Relaxed structures from a DFT study of Sn(NMe2)4 adsorbed on Ir(111), with a quarter layer of O in fcc hollows (2×2)

They can include metastable forms and reference structures, such as a clean host or a free molecule. Learned potentials proposed many of the starting structures, and made any amorphous part.

A slab (C8H24Ir64N4O4Sn), relaxed in r2SCAN+rVV10 with the first 32 atoms held:
105
Lattice="10.8437 0 0 -5.4218 9.3909 0 0 0 32" pbc="T T F"
Ir 0 1.565 5
Ir 2.711 1.565 5
Ir 5.422 1.565 5
Ir 8.133 1.565 5
Ir -1.355 3.913 5
Ir 1.355 3.913 5
Ir 4.066 3.913 5
Ir 6.777 3.913 5
Ir -2.711 6.261 5
Ir 0 6.261 5
Ir 2.711 6.261 5
Ir 5.422 6.261 5
Ir -4.066 8.608 5
Ir -1.355 8.608 5
Ir 1.355 8.608 5
Ir 4.066 8.608 5
Ir 1.355 0.783 7.213
Ir 4.066 0.783 7.213
Ir 6.777 0.783 7.213
Ir 9.488 0.783 7.213
Ir 0 3.13 7.213
Ir 2.711 3.13 7.213
Ir 5.422 3.13 7.213
Ir 8.133 3.13 7.213
Ir -1.355 5.478 7.213
Ir 1.355 5.478 7.213
Ir 4.066 5.478 7.213
Ir 6.777 5.478 7.213
Ir -2.711 7.826 7.213
Ir 0 7.826 7.213
Ir 2.711 7.826 7.213
Ir 5.422 7.826 7.213
Ir -1.357 2.348 9.374
Ir 1.368 2.349 9.385
Ir 6.773 2.341 9.413
Ir 4.071 2.353 9.41
Ir -2.708 4.689 9.371
Ir 0.005 4.692 9.372
Ir 2.735 4.687 9.41
Ir 5.41 4.685 9.407
Ir -1.342 7.044 9.382
Ir 4.062 7.039 9.404
Ir 6.775 7.043 9.375
Ir 1.364 7.062 9.416
Ir -2.712 9.386 9.372
Ir 0.007 9.388 9.401
Ir 2.695 9.382 9.408
Ir 5.422 9.384 9.373
Ir 0.057 1.6 11.614
Ir 2.625 1.594 11.584
Ir 5.523 1.619 11.644
Ir 8.129 1.6 11.613
Ir -1.34 3.917 11.555
Ir 1.352 3.853 11.604
Ir 6.804 3.887 11.606
Ir -2.647 6.288 11.608
Ir -0.05 6.282 11.594
Ir 2.77 6.294 11.636
Ir 5.371 6.295 11.62
Ir -1.379 8.517 11.584
Ir -4.069 8.604 11.55
Ir 4.067 8.563 11.623
Ir 4.077 3.883 11.784
Ir 1.325 8.616 11.773
O 3.993 0.732 12.824
O 1.345 5.469 12.836
O 6.818 5.528 12.835
O 9.542 0.813 12.854
N 4.154 3.573 13.915
N 1.075 8.796 13.91
H -0.799 7.787 14.035
H 2.43 2.329 14.074
H 7.699 4.053 14.217
Sn 5.643 1.647 14.309
H 8.443 0.087 14.414
H 2.14 4.057 14.363
H 5.655 5.001 14.393
H 2.843 7.714 14.353
C 2.848 3.237 14.507
H 0.609 6.799 14.454
C 0.175 7.801 14.52
H 9.01 2.924 14.598
H 3.99 5.59 14.553
C 2.349 8.654 14.631
C 4.65 4.723 14.688
H -2.261 9.175 14.751
C 8.105 3.416 14.998
N 7.118 2.482 15.489
H 2.972 3.081 15.581
H 0.036 8.06 15.575
C 3.267 0.21 15.746
H 2.151 8.622 15.706
H 8.426 4.069 15.823
H 4.655 4.459 15.752
N 4.46 1.019 15.87
H 2.359 0.799 15.951
H 8.618 1.294 16.422
H -2.142 8.772 16.471
C 7.636 1.746 16.627
H 6.955 0.956 16.939
C 4.475 1.717 17.136
H 5.252 2.48 17.164
H 3.509 2.209 17.339
H 7.766 2.432 17.477
H 4.649 1.021 17.972

The free adsorbate (C8H24N4Sn), relaxed in r2SCAN+rVV10:
37
C8H24N4Sn
Sn 0.057 0.042 -0.034
C -1.837 -1.51 1.724
N -0.789 -0.511 1.737
C -1.008 0.507 2.746
H -2.84 -1.093 1.53
H -1.884 -2.02 2.696
H -1.634 -2.269 0.966
H -0.21 1.252 2.715
H -1.002 0.052 3.746
H -1.972 1.031 2.635
C 2.521 1.748 -0.323
N 1.749 0.937 0.594
C 2.548 0.347 1.646
H 1.871 2.173 -1.09
H 3.323 1.182 -0.824
H 2.998 2.58 0.213
H 2.998 1.131 2.27
H 1.929 -0.281 2.289
H 3.376 -0.271 1.26
C -1.396 1.131 -2.473
N -0.897 1.441 -1.151
C -1.704 2.425 -0.46
H -1.385 2.033 -3.099
H -0.762 0.384 -2.953
H -2.433 0.754 -2.471
H -1.738 3.358 -1.038
H -1.272 2.662 0.515
H -2.746 2.103 -0.301
C 1.607 -2.296 -1.084
N 0.394 -1.528 -1.274
C -0.699 -2.331 -1.78
H 1.486 -3.134 -0.378
H 2.41 -1.655 -0.713
H 1.939 -2.722 -2.041
H -1.612 -1.737 -1.868
H -0.926 -3.204 -1.146
H -0.459 -2.715 -2.781

A slab (C8H24Ir64N4O4Sn), relaxed in rev-vdW-DF2 with the first 32 atoms held:
105
Lattice="10.9141 0 0 -5.4571 9.4519 0 0 0 32.208" pbc="T T F"
Ir 0 1.575 5.032
Ir 2.729 1.575 5.032
Ir 5.457 1.575 5.032
Ir 8.186 1.575 5.032
Ir -1.364 3.938 5.032
Ir 1.364 3.938 5.032
Ir 4.092 3.938 5.032
Ir 6.821 3.938 5.032
Ir -2.729 6.302 5.032
Ir 0 6.302 5.032
Ir 2.729 6.302 5.032
Ir 5.457 6.302 5.032
Ir -4.092 8.664 5.032
Ir -1.364 8.664 5.032
Ir 1.364 8.664 5.032
Ir 4.092 8.664 5.032
Ir 1.364 0.788 7.26
Ir 4.092 0.788 7.26
Ir 6.821 0.788 7.26
Ir 9.55 0.788 7.26
Ir 0 3.15 7.26
Ir 2.729 3.15 7.26
Ir 5.457 3.15 7.26
Ir 8.186 3.15 7.26
Ir -1.364 5.514 7.26
Ir 1.364 5.514 7.26
Ir 4.092 5.514 7.26
Ir 6.821 5.514 7.26
Ir -2.729 7.877 7.26
Ir 0 7.877 7.26
Ir 2.729 7.877 7.26
Ir 5.457 7.877 7.26
Ir 2.734 0.001 9.427
Ir 9.545 2.367 9.446
Ir -0.004 4.723 9.441
Ir 8.186 4.718 9.445
Ir -4.089 7.09 9.43
Ir -5.452 9.449 9.424
Ir 5.471 0.004 9.478
Ir 1.371 2.365 9.455
Ir 4.102 2.375 9.483
Ir 6.816 2.356 9.5
Ir 2.758 4.711 9.472
Ir 5.451 4.712 9.462
Ir -1.354 7.091 9.452
Ir 1.367 7.108 9.463
Ir 4.093 7.08 9.461
Ir 2.716 9.447 9.458
Ir -4.087 8.659 11.618
Ir 0.067 1.595 11.676
Ir 2.661 1.59 11.667
Ir 8.176 1.601 11.699
Ir -1.353 3.94 11.671
Ir 1.342 3.889 11.659
Ir 6.821 3.922 11.693
Ir -2.673 6.339 11.683
Ir -0.051 6.335 11.666
Ir 2.772 6.344 11.674
Ir 5.428 6.336 11.677
Ir -1.383 8.597 11.676
Ir 4.12 8.612 11.663
Ir 5.497 1.62 11.784
Ir 1.385 8.649 11.811
Ir 4.046 3.953 11.895
O 4.004 0.74 12.947
O 9.631 0.773 12.935
O 1.34 5.525 12.931
O 6.867 5.565 12.947
H -1.414 3.716 13.506
N 3.889 4.038 13.852
N 1.451 8.774 14.008
Sn 6.804 1.601 14.17
H 2.559 2.426 14.184
H 4.733 5.943 14.23
H -0.652 8.476 14.273
H 3.571 8.655 14.305
H 8.149 4.498 14.433
H 1.869 4.042 14.47
H 0.36 7.025 14.496
H 2.682 7.115 14.495
C 2.787 3.429 14.573
C -1.961 3.779 14.626
C 4.684 4.933 14.674
C 0.301 8.112 14.667
C 2.645 8.203 14.672
H 5.728 4.582 14.75
H -0.633 1.317 15.091
N 8.537 2.551 15.102
H -1.135 4.224 15.21
H 4.017 0.722 15.326
H 3.033 3.358 15.642
H 4.26 5.004 15.688
C 9.543 1.755 15.788
H 0.348 8.301 15.753
H 2.563 8.371 15.762
N 5.799 1.662 15.989
C 4.489 1.094 16.243
H 9.062 0.935 16.34
H -0.832 2.386 16.517
H 3.812 1.848 16.689
H 7.219 2.931 16.894
H 4.548 0.26 16.974
C 6.245 2.474 17.103
H 5.521 3.284 17.336
H 6.343 1.856 18.02

A slab (C8H24Ir64N4O4Sn), relaxed in vdW-DF2 with the first 32 atoms held:
105
Lattice="11.2731 0 0 -5.6365 9.7628 0 0 0 33.2672" pbc="T T F"
Ir 0 1.627 5.198
Ir 2.818 1.627 5.198
Ir 5.637 1.627 5.198
Ir 8.455 1.627 5.198
Ir -1.409 4.068 5.198
Ir 1.409 4.068 5.198
Ir 4.227 4.068 5.198
Ir 7.045 4.068 5.198
Ir -2.818 6.509 5.198
Ir 0 6.509 5.198
Ir 2.818 6.509 5.198
Ir 5.637 6.509 5.198
Ir -4.227 8.949 5.198
Ir -1.409 8.949 5.198
Ir 1.409 8.949 5.198
Ir 4.227 8.949 5.198
Ir 1.409 0.814 7.499
Ir 4.227 0.814 7.499
Ir 7.045 0.814 7.499
Ir 9.864 0.814 7.499
Ir 0 3.254 7.499
Ir 2.818 3.254 7.499
Ir 5.637 3.254 7.499
Ir 8.455 3.254 7.499
Ir -1.409 5.695 7.499
Ir 1.409 5.695 7.499
Ir 4.227 5.695 7.499
Ir 7.045 5.695 7.499
Ir -2.818 8.136 7.499
Ir 0 8.136 7.499
Ir 2.818 8.136 7.499
Ir 5.637 8.136 7.499
Ir 2.827 0.007 9.728
Ir 1.419 2.445 9.75
Ir 9.853 2.441 9.735
Ir 0.007 4.88 9.732
Ir 8.454 4.874 9.732
Ir -4.227 7.325 9.73
Ir -1.399 7.327 9.743
Ir -5.632 9.758 9.723
Ir 5.65 0.006 9.791
Ir 7.035 2.434 9.792
Ir 4.248 2.451 9.82
Ir 2.861 4.86 9.784
Ir 5.632 4.867 9.758
Ir 1.416 7.339 9.774
Ir 4.221 7.315 9.754
Ir 2.797 9.758 9.765
Ir -1.397 4.079 12.005
Ir -4.221 8.947 11.99
Ir 0.074 1.666 12.09
Ir 2.686 1.677 12.066
Ir 8.431 1.693 12.081
Ir 1.375 3.961 12.064
Ir 7.068 4.026 12.067
Ir -2.725 6.561 12.085
Ir -0.104 6.563 12.054
Ir 2.923 6.578 12.078
Ir 5.574 6.573 12.068
Ir -1.427 8.828 12.062
Ir 4.254 8.879 12.063
Ir 1.423 8.926 12.224
Ir 5.761 1.719 12.255
Ir 4.175 4.082 12.388
O 4.128 0.759 13.223
O 1.389 5.703 13.219
O 9.91 0.818 13.297
O 7.086 5.748 13.269
N 4.041 4.156 14.383
N 1.417 8.979 14.521
H -1.766 3.647 14.618
H 2.549 2.671 14.697
H -0.651 8.447 14.741
H 5.698 5.441 14.765
H 3.538 9.077 14.842
Sn 6.685 1.504 14.854
H 2.844 7.445 14.916
H 0.488 7.11 14.971
C 2.888 3.612 15.125
H 2.051 4.324 15.102
H 7.976 4.397 15.111
C 0.317 8.174 15.151
C 2.681 8.496 15.167
C 4.832 5.032 15.266
H 3.799 0.371 15.533
C 8.782 3.751 15.457
H 4.209 5.86 15.633
H 10.09 1.332 15.868
N 8.264 2.481 15.964
H 5.16 4.457 16.142
H 3.173 3.451 16.168
H 0.311 8.354 16.23
H -1.958 4.266 16.268
H 2.582 8.574 16.256
C 4.083 0.695 16.531
N 5.421 1.303 16.544
C 9.323 1.667 16.583
H 3.319 1.402 16.884
H 8.895 0.793 17.074
H -1.589 9.588 17.206
H 9.824 2.271 17.352
C 5.682 2.014 17.801
H 6.667 2.475 17.785
H 4.93 2.798 17.993
H 5.634 1.312 18.648
